Relaxed structures from a DFT study of the aqueous cleavage of the Si-N bond of Si(NHSiH3)3-NH2 (a cluster model of silicon nitride) by OH⁻ with N(CH3)4⁺; 3 further explicit waters, its parts already together

They can include metastable forms and fragments. Learned potentials proposed many of the starting structures.

The reactants' complex (4 C, 33 H, 5 N, 4 O and 4 Si atoms, singlet), relaxed in B3LYP-D4 in a continuum of water:
50
pbc="F F F"
Si 0.74 -0.358 2.877
N -0.049 0.321 1.511
Si 0.478 1.662 0.589
N -0.094 1.603 -1.027
Si 0.831 1.835 -2.458
N 2.205 1.683 0.553
Si 3.266 2.951 1.049
N -0.098 3.129 1.322
O -2.654 -0.718 0.928
C -0.467 -1.915 -2.015
N 0.502 -2.788 -1.276
C 1.002 -3.865 -2.189
C 1.656 -1.959 -0.797
C -0.187 -3.409 -0.098
O -3.06 1.009 -0.886
O -3.52 0.901 2.825
O -2.946 3.055 0.997
H 1.256 0.694 3.795
H 1.905 -1.216 2.523
H -0.23 -1.205 3.617
H -0.968 -0.105 1.269
H -1.097 1.434 -1.158
H 1.507 3.161 -2.497
H 1.895 0.813 -2.64
H -0.096 1.75 -3.616
H 2.667 0.833 0.227
H 3.191 3.226 2.509
H 2.962 4.23 0.355
H 4.654 2.542 0.718
H 0.122 4.01 0.857
H 0.035 3.239 2.328
H -2.945 0.241 -0.192
H -0.807 -1.123 -1.34
H -1.312 -2.532 -2.341
H 0.047 -1.483 -2.881
H 1.703 -4.497 -1.631
H 0.145 -4.456 -2.533
H 1.507 -3.392 -3.039
H 2.357 -2.614 -0.267
H 1.267 -1.189 -0.124
H 2.14 -1.5 -1.667
H 0.538 -4.03 0.442
H -1.018 -4.022 -0.465
H -0.562 -2.607 0.548
H -3.235 0.203 2.158
H -3.893 0.839 -1.348
H -3.372 1.735 2.333
H -2.949 -1.623 0.76
H -3.051 2.396 0.27
H -1.965 3.112 1.125

The products' complex (4 C, 33 H, 5 N, 4 O and 4 Si atoms, singlet), relaxed in B3LYP-D4 in a continuum of water:
50
pbc="F F F"
Si 2.716 0.141 0.777
N 1.491 0.053 -0.425
Si 0.538 -1.329 -0.864
N 0.84 -2.536 0.347
Si 1.825 -3.935 0.161
N 1.268 -1.949 -2.315
Si 2.683 -1.337 -3.078
N 1.102 2.751 -2.396
O -1.011 -0.967 -1.039
C -2.83 1.704 1.634
N -1.513 1.646 2.348
C -1.67 2.191 3.735
C -1.05 0.222 2.418
C -0.504 2.465 1.601
O -1.447 1.537 -1.972
O -2.912 -2.01 0.46
O -2.232 -1.989 -3.162
H 3.756 -0.903 0.596
H 3.365 1.476 0.676
H 2.21 -0.002 2.17
H 1.225 0.938 -0.855
H 0.342 -2.453 1.233
H 1.299 -4.907 -0.838
H 1.884 -4.63 1.475
H 3.214 -3.608 -0.254
H 0.757 -2.665 -2.832
H 3.87 -1.356 -2.185
H 2.974 -2.197 -4.257
H 2.543 0.063 -3.57
H 1.75 2.154 -2.917
H 0.881 3.541 -3.006
H 1.63 3.137 -1.609
H -2.695 1.301 0.624
H -3.555 1.101 2.193
H -3.155 2.751 1.588
H -2.011 3.231 3.664
H -2.41 1.581 4.267
H -0.699 2.14 4.24
H -0.084 0.195 2.934
H -1.798 -0.36 2.968
H -0.948 -0.156 1.396
H -0.858 3.502 1.562
H -0.403 2.056 0.59
H 0.453 2.407 2.133
H -1.286 0.622 -1.616
H -0.546 1.934 -2.078
H -2.173 -1.623 -0.103
H -3.331 -2.672 -0.108
H -1.751 -1.659 -3.936
H -1.745 -1.598 -2.376

An intermediate (4 C, 33 H, 5 N, 4 O and 4 Si atoms, singlet), relaxed in B3LYP-D4 in a continuum of water:
50
pbc="F F F"
Si 2.476 2.972 0.995
N 1.476 1.617 0.726
Si -0.361 1.325 0.808
N -0.433 1.011 -0.921
Si 0.757 1.38 -2.096
N -0.147 0.015 1.966
Si 1.228 -0.231 2.962
N -0.638 2.981 1.411
O -3.325 -1.092 -0.345
C -0.317 -2.532 -1.97
N 0.407 -3.18 -0.828
C 0.881 -4.539 -1.242
C 1.582 -2.333 -0.442
C -0.519 -3.307 0.344
O -2.203 1.047 0.807
O -1.003 4.615 -0.773
O -3.348 2.937 -0.823
H 2.248 3.597 2.332
H 2.304 4.086 0.017
H 3.905 2.557 0.933
H 2.008 0.804 0.418
H -1.339 0.745 -1.301
H 1.173 2.811 -2.143
H 2.004 0.574 -2.013
H 0.153 1.077 -3.427
H -0.969 -0.533 2.21
H 1.657 0.961 3.744
H 2.438 -0.741 2.26
H 0.855 -1.281 3.958
H -1.554 3.151 1.822
H 0.056 3.357 2.057
H -4.15 -0.754 -0.722
H -0.641 -1.536 -1.651
H -1.181 -3.153 -2.232
H 0.373 -2.455 -2.819
H 1.408 -4.996 -0.397
H 0.008 -5.142 -1.521
H 1.557 -4.426 -2.098
H 2.244 -2.238 -1.309
H 2.104 -2.82 0.39
H 1.209 -1.351 -0.132
H -1.378 -3.919 0.044
H -0.844 -2.303 0.638
H 0.026 -3.785 1.166
H -0.345 4.374 -1.443
H -2.586 1.104 1.693
H -0.779 4.037 0.023
H -2.899 -0.297 0.084
H -2.969 2.241 -0.227
H -2.608 3.568 -0.932

An intermediate (4 C, 33 H, 5 N, 4 O and 4 Si atoms, singlet), relaxed in B3LYP-D4 in a continuum of water:
50
pbc="F F F"
Si -1.34 2.147 2.615
N -0.135 2.178 1.385
Si -0.385 1.772 -0.295
N -0.319 3.03 -1.522
Si -1.71 3.743 -2.259
N -2.178 1.685 -0.188
Si -3.127 0.322 -0.602
N 1.789 1.817 -0.414
O -0.261 0.196 -0.799
C 2.092 -1.903 1.178
N 0.835 -2.515 1.72
C -0.036 -1.437 2.294
C 0.1 -3.209 0.613
C 1.18 -3.504 2.791
O 0.895 1.398 -3.82
O 0.86 -3.141 -2.883
O 1.595 -0.702 -2.377
H -2.001 0.829 2.802
H -2.423 3.152 2.432
H -0.651 2.479 3.894
H 0.801 2.398 1.72
H 0.537 3.574 -1.626
H -1.206 4.787 -3.195
H -2.642 4.423 -1.319
H -2.503 2.774 -3.056
H -2.701 2.491 0.146
H -4.559 0.682 -0.383
H -2.863 -0.888 0.224
H -3.008 -0.101 -2.025
H 2.209 2.722 -0.188
H 2.111 1.56 -1.351
H 0.521 -0.135 -1.353
H 1.821 -1.193 0.39
H 2.609 -1.389 1.998
H 2.72 -2.703 0.77
H 0.513 -0.94 3.103
H -0.269 -0.725 1.497
H -0.952 -1.899 2.679
H 0.751 -3.986 0.196
H -0.811 -3.655 1.029
H -0.153 -2.469 -0.153
H 1.719 -2.979 3.589
H 1.811 -4.286 2.353
H 0.25 -3.935 3.179
H 0.441 1.938 -3.144
H 2.197 1.132 0.227
H 1.172 -2.187 -2.696
H 0.996 -3.265 -3.833
H 2.5 -0.672 -2.038
H 1.206 0.589 -3.304
